Relaxed structures from a DFT study of the 180° domain wall on (10-10) in wurtzite Al0.926Y0.037B0.037N

They can include metastable forms and reference structures, such as a clean host or a free molecule. Learned potentials proposed many of the starting structures, and made any amorphous part.

The alloy with the wall at one place (100 Al, 4 B, 108 N and 4 Y atoms), relaxed in r2SCAN+rVV10:
216
Lattice="9.9344 0 0.0007 0 9.337 -0.0002 0.0011 1.5572 24.3184" pbc="T T T"
Al 9.674 2.267 0.94
Al 9.672 5.344 0.935
N 7.74 5.372 0.903
N 7.675 8.443 0.915
Al 9.602 8.46 0.945
Al 4.604 2.288 0.98
N 7.734 2.258 0.955
N 2.66 2.429 1.034
N 2.648 5.183 1.037
Al 4.594 5.33 0.989
N 2.716 8.449 0.961
Al 4.64 8.449 0.979
N 0.268 0.688 1.782
Al 2.137 0.726 1.79
N 5.204 0.704 1.804
Al 7.115 0.667 1.763
N 0.471 3.806 1.779
B 2.088 3.816 1.791
N 5.261 3.811 1.813
Al 7.138 3.845 1.754
N 0.254 6.908 1.823
Al 2.136 6.863 1.83
N 5.22 6.883 1.825
Al 7.121 6.89 1.805
N 2.601 3.825 3.403
N 7.77 0.515 3.503
Al 4.512 3.835 3.53
N 7.85 4.003 3.458
Al 9.632 0.647 3.581
N 2.672 0.67 3.593
Al 4.558 0.679 3.585
Al 9.711 3.851 3.56
N 2.746 6.9 3.616
Al 4.634 6.886 3.607
N 7.701 6.892 3.626
Al 9.592 6.901 3.619
N 4.952 2.293 4.429
N 5.211 8.453 4.441
N 0.177 2.248 4.519
Al 2.141 2.261 4.453
N 5.22 5.321 4.496
N 0.271 5.376 4.539
Al 2.153 5.352 4.49
Al 7.135 5.355 4.513
N 0.27 8.448 4.496
Al 2.148 8.45 4.498
Al 7.113 8.429 4.48
Y 7.158 2.3 4.573
Al 4.606 2.287 6.249
Al 4.655 8.459 6.224
N 2.704 2.26 6.3
N 2.808 5.33 6.301
Al 4.723 5.327 6.32
Al 9.576 5.328 6.32
Al 9.6 8.447 6.27
N 2.746 8.476 6.301
N 7.713 8.455 6.289
Al 9.627 2.309 6.38
N 7.642 5.187 6.396
N 7.767 2.451 6.685
N 5.348 0.716 6.89
N 0.187 0.674 7.168
Al 2.077 0.686 7.172
Al 7.189 0.719 7.217
N 0.325 3.841 7.212
Al 2.18 3.811 7.228
N 5.418 3.768 7.225
N 0.262 6.907 7.173
Al 2.175 6.905 7.196
N 5.223 6.931 7.211
Al 7.122 6.874 7.213
B 7.135 3.767 7.304
Al 9.57 3.831 8.943
N 7.653 3.859 8.855
N 2.522 0.69 8.985
Y 4.719 0.702 8.982
Al 9.573 0.67 8.981
N 2.783 3.775 9.033
Al 4.706 3.84 9.027
N 2.73 6.941 9.024
Al 4.634 6.884 9.03
N 7.724 6.916 8.99
Al 9.609 6.919 8.962
N 7.614 0.667 9.055
N 0.184 2.251 9.819
N 0.262 5.378 9.828
Al 2.081 2.228 9.93
Al 7.172 2.319 9.911
Al 2.16 5.355 9.894
N 5.229 5.373 9.914
Al 7.106 5.373 9.857
N 0.201 8.457 9.901
Al 2.082 8.497 9.94
Al 7.154 8.411 9.969
N 5.318 2.455 10.08
N 5.286 8.269 10.065
Al 9.663 2.225 11.629
Al 9.615 5.382 11.608
N 7.781 2.25 11.722
N 2.771 5.381 11.687
Al 4.654 5.372 11.718
N 7.711 5.359 11.672
Al 9.651 8.469 11.722
N 2.687 2.056 11.792
Al 4.606 2.241 11.795
Al 4.581 8.477 11.784
N 7.774 8.477 11.751
N 2.656 8.644 11.8
N 0.352 3.813 12.282
Al 2.218 3.776 12.547
N 0.445 10.036 12.515
N 5.217 3.818 12.627
Al 7.131 3.803 12.563
N 0.249 6.891 12.58
Al 2.167 6.946 12.582
N 5.194 6.921 12.609
Al 7.13 6.922 12.58
B 2.081 10.021 12.559
N 5.252 10.02 12.56
Al 7.141 10.031 12.567
N 2.307 10.014 14.257
Y 0.087 3.833 14.425
N 2.37 3.836 14.435
N 2.256 6.922 14.446
Al 0.406 9.985 14.42
Al 5.303 9.999 14.429
N 7.208 10.001 14.448
Al 5.312 3.823 14.484
N 7.339 3.819 14.478
Al 0.342 6.971 14.477
Al 5.306 6.95 14.461
N 7.207 6.952 14.458
Al 2.866 2.228 15.233
N 4.761 2.218 15.275
Al 2.865 5.41 15.342
N 4.752 5.404 15.304
Al 2.833 8.462 15.303
N 4.707 8.483 15.337
Al 7.822 8.483 15.338
N 9.724 8.498 15.341
N 9.608 1.995 15.439
Al 7.753 2.166 15.373
Al 7.733 5.455 15.409
N 9.591 5.628 15.513
Al 0.358 2.169 17.145
N 2.241 2.183 17.057
Al 5.288 2.223 17.073
Al 5.225 5.403 17.102
Al 5.25 8.465 17.144
N 7.166 8.466 17.136
N 7.191 2.253 17.167
N 7.132 5.373 17.192
Al 0.395 5.479 17.197
N 2.302 5.565 17.207
N 2.311 8.323 17.194
Al 0.381 8.445 17.156
N 4.601 3.796 17.746
Al 2.759 3.827 17.942
Al 7.874 3.816 17.999
N 9.788 3.815 17.966
B 2.862 6.928 18.011
N 4.518 6.924 18.034
Al 7.774 6.93 18.045
Al 2.832 9.981 18.032
N 4.727 10.038 18.048
Al 7.787 10.015 18.041
N 9.645 6.96 18.079
N 9.694 9.99 18.067
N 2.298 6.943 19.597
Al 0.358 3.802 19.814
N 2.311 3.79 19.804
Y 5.272 3.798 19.805
N 7.481 3.805 19.823
N 7.165 6.913 19.823
Al 0.393 6.952 19.794
Al 5.247 6.96 19.83
Al 0.353 10.002 19.841
N 2.231 10.011 19.819
N 7.219 10.036 19.842
Al 5.312 9.989 19.861
Al 7.882 2.232 20.737
N 9.769 2.231 20.739
Al 2.787 5.422 20.675
Al 7.872 5.392 20.717
N 9.773 5.395 20.705
Al 2.846 8.454 20.669
N 4.723 8.475 20.742
Al 7.793 8.461 20.714
N 9.698 8.458 20.735
Al 2.786 2.201 20.764
N 4.64 2.045 20.872
N 4.632 5.561 20.856
N 7.209 2.253 22.518
Al 0.363 5.366 22.515
N 2.225 5.371 22.489
N 7.206 5.364 22.506
N 2.253 8.446 22.5
Al 0.364 8.47 22.519
Al 5.303 8.46 22.545
N 7.197 8.462 22.5
Al 0.364 2.242 22.552
Al 5.307 2.212 22.598
N 2.235 2.255 22.582
Al 5.298 5.406 22.587
N 4.718 3.809 23.416
Al 7.801 3.81 23.387
N 9.715 3.813 23.373
Al 2.79 3.851 23.419
Al 2.788 6.882 23.422
Al 7.815 6.925 23.366
N 9.731 6.916 23.373
Al 2.836 10.008 23.393
N 4.753 9.997 23.444
Al 7.783 10.011 23.369
N 9.705 10.016 23.384
N 4.705 6.94 23.459

The alloy with the wall at one place (100 Al, 4 B, 108 N and 4 Y atoms), relaxed in r2SCAN+rVV10:
216
Lattice="9.9344 0 0.0038 0 9.337 -0.0013 0.0087 1.5543 24.3164" pbc="T T T"
N 2.694 5.322 0.76
N 7.653 2.255 0.929
Al 4.578 5.33 0.872
N 7.638 5.357 0.923
N 7.537 8.479 0.874
Y 9.818 8.482 0.934
N 2.736 2.276 0.95
Al 4.631 2.273 0.953
Al 9.573 2.304 0.965
Al 9.568 5.312 0.959
N 2.59 8.504 1.01
Al 4.61 8.498 0.98
N 5.15 6.874 1.746
N 5.167 0.733 1.819
Al 7.069 0.701 1.8
N 0.238 3.81 1.821
Al 2.113 3.796 1.793
N 5.19 3.827 1.831
Al 7.089 3.81 1.821
Al 2.186 6.815 1.811
Al 7.048 6.911 1.772
Al 2.172 0.823 1.925
N 0.332 0.955 1.971
N 0.341 6.662 1.962
Al 4.633 6.883 3.549
N 7.747 0.729 3.592
Al 4.596 0.755 3.603
Al 4.572 3.776 3.633
N 7.742 3.793 3.609
Al 9.665 3.788 3.644
N 2.741 6.89 3.629
N 7.695 6.884 3.574
Al 9.644 0.775 3.688
N 2.653 3.655 3.696
Al 9.587 6.84 3.665
N 2.677 0.862 3.771
N 5.296 8.482 4.216
Al 7.165 8.479 4.423
B 2.099 2.252 4.548
N 5.245 2.257 4.512
Al 7.127 2.256 4.5
Al 2.14 5.312 4.547
N 5.196 5.349 4.511
Al 7.115 5.341 4.5
N 0.18 8.464 4.488
Al 2.072 8.493 4.499
N 0.463 2.275 4.577
N 0.254 5.33 4.585
N 2.661 2.252 6.117
Al 4.595 2.291 6.276
N 7.757 2.268 6.274
Al 9.646 2.274 6.326
Al 4.628 5.311 6.331
N 7.703 5.334 6.296
N 2.726 5.368 6.339
N 2.493 8.456 6.31
Y 4.696 8.458 6.298
N 7.61 8.466 6.299
Al 9.571 8.465 6.323
Al 9.583 5.33 6.353
Al 2.06 0.717 7.149
N 0.178 0.699 7.23
Al 7.168 0.752 7.221
Al 2.136 3.786 7.176
N 5.197 3.784 7.202
Al 7.099 3.788 7.184
N 0.171 6.902 7.243
Al 2.06 6.9 7.236
Al 7.158 6.857 7.245
N 5.303 0.92 7.308
N 0.257 3.801 7.251
N 5.306 6.69 7.353
N 2.733 0.705 8.936
Al 4.62 0.74 9.024
N 7.716 0.692 9.033
N 2.729 3.775 8.993
Al 4.616 3.798 9.005
N 7.696 3.792 8.981
Al 9.593 3.789 9.041
N 2.723 6.92 9.029
Al 9.6 0.692 9.058
Al 4.617 6.86 9.067
N 7.713 6.918 9.051
Al 9.591 6.919 9.067
N 0.272 2.246 9.912
Al 2.191 2.211 9.903
N 5.166 2.267 9.901
Al 7.083 2.257 9.86
N 0.232 5.348 9.89
Al 2.149 5.338 9.872
N 5.187 5.319 9.921
Al 7.109 5.338 9.868
N 0.279 8.474 9.909
Al 2.198 8.518 9.896
N 5.168 8.479 9.851
Al 7.09 8.476 9.881
N 7.173 2.267 11.715
N 7.234 5.327 11.732
Al 5.216 8.492 11.746
N 2.314 2.067 11.834
Al 0.372 2.206 11.784
Al 5.238 2.24 11.757
Al 0.329 5.345 11.763
N 2.252 5.338 11.757
Al 5.305 5.334 11.778
Al 0.379 8.509 11.785
N 7.155 8.484 11.766
N 2.321 8.652 11.833
Al 2.828 3.747 12.631
N 4.71 3.787 12.645
Al 7.792 3.779 12.618
N 9.693 3.775 12.626
Al 2.832 6.947 12.598
N 4.697 6.91 12.587
Al 7.79 6.894 12.568
N 9.705 6.928 12.618
B 2.877 10.039 12.593
N 4.493 10.037 12.579
N 9.646 10.024 12.631
Al 7.768 10.07 12.555
N 2.357 10.041 14.206
N 7.054 0.914 14.255
N 7.136 6.74 14.305
Al 5.196 10.094 14.348
Al 0.333 3.784 14.42
N 2.217 3.785 14.414
Al 5.321 3.775 14.423
N 7.215 3.786 14.444
Al 0.409 6.902 14.406
N 2.299 6.897 14.404
Al 5.272 6.869 14.379
Al 0.446 10.037 14.358
Al 2.811 2.238 15.291
Al 7.778 2.247 15.324
N 9.689 2.206 15.301
Al 2.83 5.328 15.297
N 4.71 5.314 15.268
Al 7.795 5.328 15.295
N 9.694 5.359 15.295
Al 2.843 8.491 15.256
N 4.811 8.498 15.282
N 9.915 8.487 15.29
N 4.696 2.261 15.354
Y 7.71 8.537 15.367
Al 5.304 5.34 17.036
Al 0.255 2.208 17.119
N 2.176 2.216 17.101
Al 5.337 2.208 17.133
Al 0.342 5.334 17.081
N 2.223 5.323 17.087
N 7.22 5.383 17.116
Al 0.366 8.498 17.114
N 2.249 8.52 17.084
Al 5.276 8.533 17.135
N 7.26 2.067 17.203
N 7.17 8.623 17.508
N 4.63 6.911 17.735
Al 2.781 6.912 17.929
Al 2.82 3.782 17.998
N 4.743 3.796 18.001
Al 7.781 3.762 18.017
N 9.672 3.801 17.997
N 9.761 6.909 17.979
Al 2.804 10.039 18.033
N 4.672 10.049 18.041
N 9.473 9.993 18.018
Al 7.875 6.934 18.077
B 7.799 9.97 18.117
N 7.288 10.044 19.677
Al 0.359 3.802 19.778
N 2.239 3.795 19.808
Al 5.302 3.763 19.822
N 7.208 3.826 19.809
Al 0.373 6.892 19.795
N 2.323 6.914 19.795
Y 5.271 6.924 19.803
Al 0.28 10.033 19.789
N 2.173 10.033 19.817
Al 5.342 10.079 19.799
N 7.47 6.878 19.869
Al 2.834 2.237 20.7
N 4.729 2.24 20.709
Al 7.801 2.257 20.657
N 9.679 2.28 20.65
N 9.772 8.445 20.69
Al 7.881 8.489 20.689
N 4.625 5.147 20.826
Al 2.783 5.344 20.771
Al 7.89 5.322 20.752
N 9.796 5.334 20.755
Al 2.775 8.495 20.765
N 4.624 8.711 20.82
Al 0.338 2.272 22.423
Al 5.29 2.248 22.516
N 2.237 2.255 22.51
N 7.181 2.252 22.456
Al 5.269 5.318 22.543
N 7.171 5.359 22.512
Al 0.39 8.401 22.485
N 7.133 8.458 22.46
Al 0.403 5.397 22.58
N 2.3 5.535 22.648
Al 5.233 8.515 22.554
N 2.294 8.291 22.651
N 9.643 10.01 23.095
N 4.551 6.906 23.301
Al 7.738 10.02 23.308
Al 2.829 3.842 23.404
N 4.743 3.783 23.418
Al 7.768 3.794 23.366
N 9.711 3.8 23.385
B 2.906 6.892 23.378
Al 7.762 6.923 23.357
N 9.649 6.924 23.391
Al 2.801 9.999 23.411
N 4.696 10.06 23.442

The alloy with the wall at one place (100 Al, 4 B, 108 N and 4 Y atoms), relaxed in r2SCAN+rVV10:
216
Lattice="9.9344 0 0 0 9.337 0 0.018 1.5509 24.3166" pbc="T T T"
N 2.688 5.322 0.758
N 2.73 2.275 0.948
N 7.645 2.254 0.927
Al 4.572 5.331 0.873
N 7.631 5.357 0.921
N 7.53 8.478 0.872
Y 9.81 8.481 0.93
Al 4.625 2.271 0.953
Al 9.565 2.304 0.96
Al 9.56 5.312 0.954
N 2.582 8.503 1.008
Al 4.602 8.497 0.98
N 5.142 6.876 1.749
N 5.159 0.731 1.821
Al 7.061 0.7 1.798
N 0.23 3.81 1.819
Al 2.105 3.796 1.788
N 5.182 3.826 1.829
Al 7.08 3.81 1.817
Al 2.178 6.814 1.808
Al 7.04 6.911 1.77
Al 2.163 0.823 1.922
N 0.323 0.954 1.97
N 0.333 6.661 1.961
N 7.736 0.727 3.592
Al 4.586 0.753 3.606
Al 4.564 3.775 3.632
N 7.732 3.794 3.605
Al 9.656 3.789 3.639
N 2.731 6.889 3.627
Al 4.624 6.885 3.554
N 7.684 6.886 3.573
Al 9.634 0.774 3.684
N 2.642 3.654 3.693
Al 9.577 6.84 3.661
N 2.665 0.863 3.767
N 5.278 8.482 4.23
Al 7.147 8.478 4.422
B 2.085 2.254 4.534
N 5.233 2.257 4.509
Al 7.113 2.256 4.491
Al 2.127 5.312 4.54
N 5.185 5.347 4.508
Al 7.101 5.341 4.494
N 0.174 8.463 4.487
Al 2.065 8.492 4.491
N 0.453 2.276 4.573
N 0.244 5.331 4.584
N 2.653 2.25 6.11
Al 4.576 2.289 6.276
N 7.753 2.275 6.263
Al 9.631 2.281 6.322
Al 4.61 5.312 6.333
N 7.703 5.33 6.287
N 2.718 5.371 6.335
N 2.487 8.457 6.306
Y 4.683 8.461 6.326
N 7.61 8.466 6.293
Al 9.55 8.463 6.32
Al 9.572 5.327 6.354
Al 2.047 0.723 7.113
Al 7.093 3.79 7.15
N 0.14 0.698 7.202
Al 7.187 0.754 7.197
N 0.249 3.803 7.228
Al 2.152 3.784 7.155
N 5.167 3.783 7.174
N 0.138 6.902 7.233
Al 2.053 6.899 7.206
Al 7.181 6.856 7.224
N 5.294 0.93 7.283
N 5.304 6.683 7.317
N 2.241 0.705 9.002
N 7.218 3.798 9.024
Al 0.318 0.694 9.078
Al 5.366 0.739 9.107
N 7.288 0.69 9.081
Al 0.368 3.794 9.092
N 2.285 3.772 9.067
Al 5.289 3.795 9.055
Al 0.301 6.915 9.115
N 2.228 6.928 9.096
Al 5.364 6.87 9.138
N 7.29 6.918 9.11
Al 7.821 2.27 9.919
Al 7.819 5.326 9.924
Al 2.842 5.353 9.929
Al 2.837 8.517 9.926
N 4.736 8.48 9.897
Al 2.844 2.201 9.95
N 4.719 2.256 9.954
N 9.716 2.252 9.966
N 4.726 5.334 9.969
N 9.703 5.336 9.956
Al 7.827 8.48 9.966
N 9.717 8.483 9.982
Al 5.271 2.243 11.735
N 7.177 2.269 11.681
Al 0.36 5.344 11.745
N 2.253 5.341 11.735
Al 5.324 5.336 11.747
N 7.223 5.326 11.707
Al 5.257 8.491 11.728
N 7.172 8.486 11.748
N 2.313 2.072 11.814
Al 0.394 2.207 11.757
Al 0.403 8.512 11.765
N 2.323 8.647 11.807
Al 2.836 3.749 12.636
N 4.73 3.788 12.641
Al 7.795 3.781 12.627
N 9.708 3.776 12.622
Al 2.841 6.949 12.605
N 4.718 6.912 12.586
Al 7.798 6.889 12.58
N 9.724 6.926 12.615
B 2.886 10.039 12.593
N 4.512 10.036 12.578
N 9.664 10.028 12.628
Al 7.779 10.078 12.567
N 2.368 10.041 14.198
N 7.059 0.92 14.254
N 7.145 6.739 14.31
Al 5.199 10.096 14.345
Al 0.34 3.784 14.417
N 2.227 3.787 14.414
Al 5.327 3.777 14.42
N 7.223 3.788 14.446
Al 0.416 6.903 14.404
N 2.309 6.898 14.406
Al 5.28 6.868 14.377
Al 0.453 10.039 14.354
Al 2.819 2.238 15.29
Al 7.787 2.249 15.328
N 9.696 2.207 15.299
Al 2.839 5.329 15.3
N 4.717 5.315 15.269
Al 7.805 5.328 15.301
N 9.703 5.359 15.293
Al 2.854 8.492 15.257
N 4.821 8.499 15.283
N 9.922 8.489 15.287
N 4.703 2.263 15.354
Y 7.717 8.541 15.368
Al 5.309 5.34 17.037
Al 0.26 2.209 17.119
N 2.181 2.216 17.1
Al 5.342 2.209 17.133
Al 0.347 5.334 17.082
N 2.229 5.323 17.088
N 7.225 5.383 17.118
Al 0.372 8.498 17.114
N 2.255 8.52 17.083
Al 5.281 8.533 17.136
N 7.265 2.066 17.204
N 7.175 8.624 17.508
N 4.635 6.912 17.737
Al 2.786 6.912 17.929
Al 2.824 3.782 17.999
N 4.746 3.796 18.002
Al 7.786 3.762 18.019
N 9.676 3.802 17.994
N 9.765 6.909 17.975
Al 2.808 10.039 18.032
N 4.676 10.05 18.041
N 9.477 9.993 18.014
Al 7.879 6.935 18.078
B 7.802 9.971 18.117
N 7.289 10.044 19.677
Al 0.361 3.802 19.779
N 2.24 3.794 19.808
Al 5.302 3.763 19.822
N 7.209 3.826 19.809
Al 0.374 6.892 19.795
N 2.324 6.914 19.795
Y 5.273 6.923 19.806
Al 0.282 10.033 19.789
N 2.174 10.033 19.816
Al 5.343 10.079 19.799
N 7.471 6.878 19.869
N 9.679 2.28 20.646
Al 2.833 2.237 20.699
N 4.729 2.239 20.709
Al 7.801 2.257 20.657
N 9.773 8.446 20.686
Al 7.881 8.489 20.688
N 4.624 5.147 20.827
Al 2.783 5.343 20.771
Al 7.89 5.322 20.751
N 9.796 5.334 20.751
Al 2.775 8.495 20.765
N 4.623 8.71 20.82
Al 0.335 2.271 22.423
Al 5.287 2.247 22.516
N 2.234 2.255 22.509
N 7.178 2.251 22.455
Al 5.266 5.317 22.544
N 7.168 5.358 22.511
Al 0.388 8.401 22.486
N 7.13 8.458 22.459
Al 0.4 5.397 22.58
N 2.298 5.535 22.647
N 2.292 8.291 22.65
Al 5.229 8.515 22.554
N 9.639 10.01 23.091
N 4.548 6.905 23.302
Al 7.734 10.02 23.306
Al 2.826 3.842 23.402
N 4.74 3.782 23.418
Al 7.764 3.794 23.365
N 9.707 3.8 23.381
B 2.902 6.892 23.379
Al 7.757 6.923 23.354
N 9.645 6.924 23.387
Al 2.797 9.998 23.41
N 4.691 10.06 23.442

The alloy with the wall at one place (100 Al, 4 B, 108 N and 4 Y atoms), relaxed in r2SCAN+rVV10:
216
Lattice="9.9344 0 0 0 9.337 0 0.018 1.5509 24.3166" pbc="T T T"
N 2.704 5.323 0.762
N 7.663 2.257 0.931
Al 4.588 5.332 0.876
N 7.648 5.358 0.925
N 7.547 8.48 0.877
Y 9.828 8.484 0.932
N 2.746 2.277 0.953
Al 4.641 2.275 0.956
Al 9.583 2.306 0.962
Al 9.577 5.314 0.956
N 2.599 8.505 1.012
Al 4.619 8.499 0.984
N 5.176 0.735 1.824
Al 7.078 0.702 1.802
N 0.247 3.812 1.822
Al 2.122 3.798 1.795
N 5.199 3.828 1.837
Al 7.097 3.812 1.823
Al 2.195 6.815 1.813
N 5.159 6.876 1.751
Al 7.056 6.912 1.774
Al 2.18 0.825 1.928
N 0.34 0.956 1.972
N 0.349 6.663 1.963
N 7.751 0.73 3.595
Al 4.6 0.756 3.606
Al 4.577 3.776 3.639
N 7.747 3.793 3.611
Al 9.67 3.788 3.64
N 2.746 6.89 3.633
Al 4.638 6.883 3.554
N 7.699 6.885 3.576
Al 9.648 0.776 3.684
N 2.658 3.656 3.699
Al 9.591 6.84 3.66
N 2.682 0.862 3.774
N 5.298 8.482 4.22
Al 7.167 8.479 4.425
N 5.248 2.257 4.519
Al 7.13 2.257 4.504
N 5.199 5.349 4.519
Al 7.117 5.341 4.504
N 0.183 8.464 4.486
Al 2.076 8.493 4.503
N 0.466 2.276 4.577
B 2.102 2.253 4.552
N 0.257 5.331 4.582
Al 2.144 5.313 4.552
N 2.66 2.252 6.12
Al 4.591 2.292 6.282
N 7.755 2.268 6.278
Al 9.645 2.275 6.318
Al 4.627 5.311 6.34
N 7.701 5.333 6.299
Al 9.582 5.33 6.343
N 2.727 5.367 6.346
N 2.496 8.454 6.314
Y 4.697 8.46 6.302
N 7.606 8.466 6.302
Al 9.568 8.463 6.314
N 0.179 0.697 7.217
Al 2.064 0.716 7.156
Al 7.158 0.754 7.226
N 0.258 3.804 7.245
Al 2.14 3.785 7.187
N 5.194 3.782 7.213
Al 7.097 3.788 7.193
N 0.173 6.899 7.237
Al 2.066 6.9 7.246
N 5.292 0.923 7.322
Al 7.153 6.855 7.252
N 5.299 6.691 7.362
N 2.722 0.705 8.948
Al 4.628 0.742 9.042
N 7.694 0.69 9.029
Al 9.58 0.69 9.022
N 2.726 3.766 9.008
Al 4.627 3.788 9.018
N 7.684 3.793 8.988
Al 9.588 3.795 9.02
N 2.714 6.924 9.046
Al 9.585 6.909 9.045
Al 4.625 6.864 9.078
N 7.701 6.909 9.051
N 0.248 2.242 9.895
Al 2.13 2.207 9.918
Al 7.096 2.254 9.905
N 0.242 5.346 9.916
Al 2.132 5.335 9.902
Al 7.097 5.334 9.901
N 0.245 8.474 9.901
Al 2.131 8.521 9.912
N 5.186 8.478 9.902
Al 7.1 8.473 9.913
N 5.192 2.267 9.966
N 5.205 5.316 9.952
Al 4.564 2.214 11.741
N 7.753 2.248 11.67
Al 9.641 2.232 11.697
N 2.725 5.323 11.698
Al 4.611 5.317 11.726
N 7.702 5.329 11.684
Al 9.595 5.354 11.718
Al 4.555 8.52 11.705
N 7.736 8.475 11.718
Al 9.647 8.472 11.715
N 2.651 2.068 11.78
N 2.652 8.659 11.771
Al 2.197 6.95 12.543
N 5.128 6.932 12.518
Al 7.073 6.885 12.505
N 0.447 10.029 12.511
B 2.089 10.033 12.524
N 5.212 10.023 12.524
Al 7.094 10.062 12.5
Al 2.14 3.743 12.572
N 0.23 3.792 12.575
N 5.202 3.763 12.594
Al 7.144 3.773 12.584
N 0.278 6.906 12.569
N 2.381 10.043 14.208
N 7.132 6.716 14.331
N 7.162 10.238 14.321
Al 0.339 3.79 14.449
N 2.249 3.786 14.44
Al 0.442 6.897 14.439
N 2.36 6.898 14.418
Al 5.247 6.867 14.401
Al 0.488 10.042 14.384
Al 5.27 10.09 14.385
Al 5.328 3.768 14.461
N 7.244 3.773 14.485
Al 2.879 8.501 15.24
Al 2.842 2.233 15.274
Al 7.835 2.246 15.348
N 9.726 2.21 15.303
Al 2.856 5.324 15.296
N 4.72 5.306 15.278
Al 7.818 5.321 15.295
N 9.71 5.365 15.3
N 4.831 8.503 15.288
N 9.941 8.488 15.28
N 4.723 2.248 15.36
Y 7.751 8.495 15.365
Al 5.331 5.343 17.043
Al 0.292 2.212 17.127
N 2.208 2.217 17.097
Al 5.368 2.209 17.144
Al 0.366 5.339 17.092
N 2.245 5.327 17.089
N 7.245 5.388 17.122
Al 0.393 8.506 17.118
N 2.273 8.526 17.076
Al 5.306 8.537 17.14
N 7.29 2.07 17.222
N 7.196 8.631 17.51
N 4.655 6.915 17.735
Al 2.805 6.918 17.924
Al 2.844 3.785 17.997
N 4.767 3.798 18.004
Al 7.806 3.767 18.026
N 9.697 3.805 17.996
N 9.783 6.916 17.976
Al 2.83 10.041 18.031
N 9.502 10 18.014
N 4.697 10.05 18.046
Al 7.895 6.942 18.083
B 7.819 9.982 18.117
N 7.31 10.048 19.683
Al 0.381 3.805 19.783
N 2.26 3.798 19.808
Al 5.322 3.766 19.827
N 7.229 3.831 19.816
Al 0.395 6.898 19.797
N 2.344 6.919 19.794
Y 5.29 6.928 19.807
Al 0.301 10.037 19.791
N 2.194 10.036 19.816
Al 5.364 10.082 19.805
N 7.489 6.883 19.874
N 9.699 2.284 20.649
Al 2.853 2.24 20.701
N 4.748 2.243 20.713
Al 7.82 2.261 20.662
N 9.792 8.45 20.688
Al 7.9 8.494 20.692
N 4.643 5.151 20.828
Al 2.802 5.347 20.772
Al 7.909 5.327 20.756
N 9.816 5.339 20.752
Al 2.794 8.498 20.767
N 4.642 8.714 20.824
Al 0.354 2.275 22.426
N 2.252 2.257 22.511
Al 5.305 2.251 22.521
N 7.195 2.255 22.459
Al 5.284 5.321 22.547
N 7.186 5.362 22.515
Al 0.406 8.405 22.488
N 7.148 8.461 22.463
Al 0.418 5.401 22.582
N 2.316 5.538 22.649
Al 5.247 8.518 22.559
N 2.309 8.294 22.652
N 9.657 10.013 23.094
N 4.565 6.908 23.306
Al 7.752 10.023 23.311
Al 2.842 3.845 23.405
N 4.757 3.786 23.422
Al 7.781 3.797 23.368
N 9.725 3.804 23.383
B 2.92 6.895 23.381
Al 7.775 6.926 23.359
N 9.662 6.927 23.389
Al 2.814 10.001 23.413
N 4.709 10.063 23.446
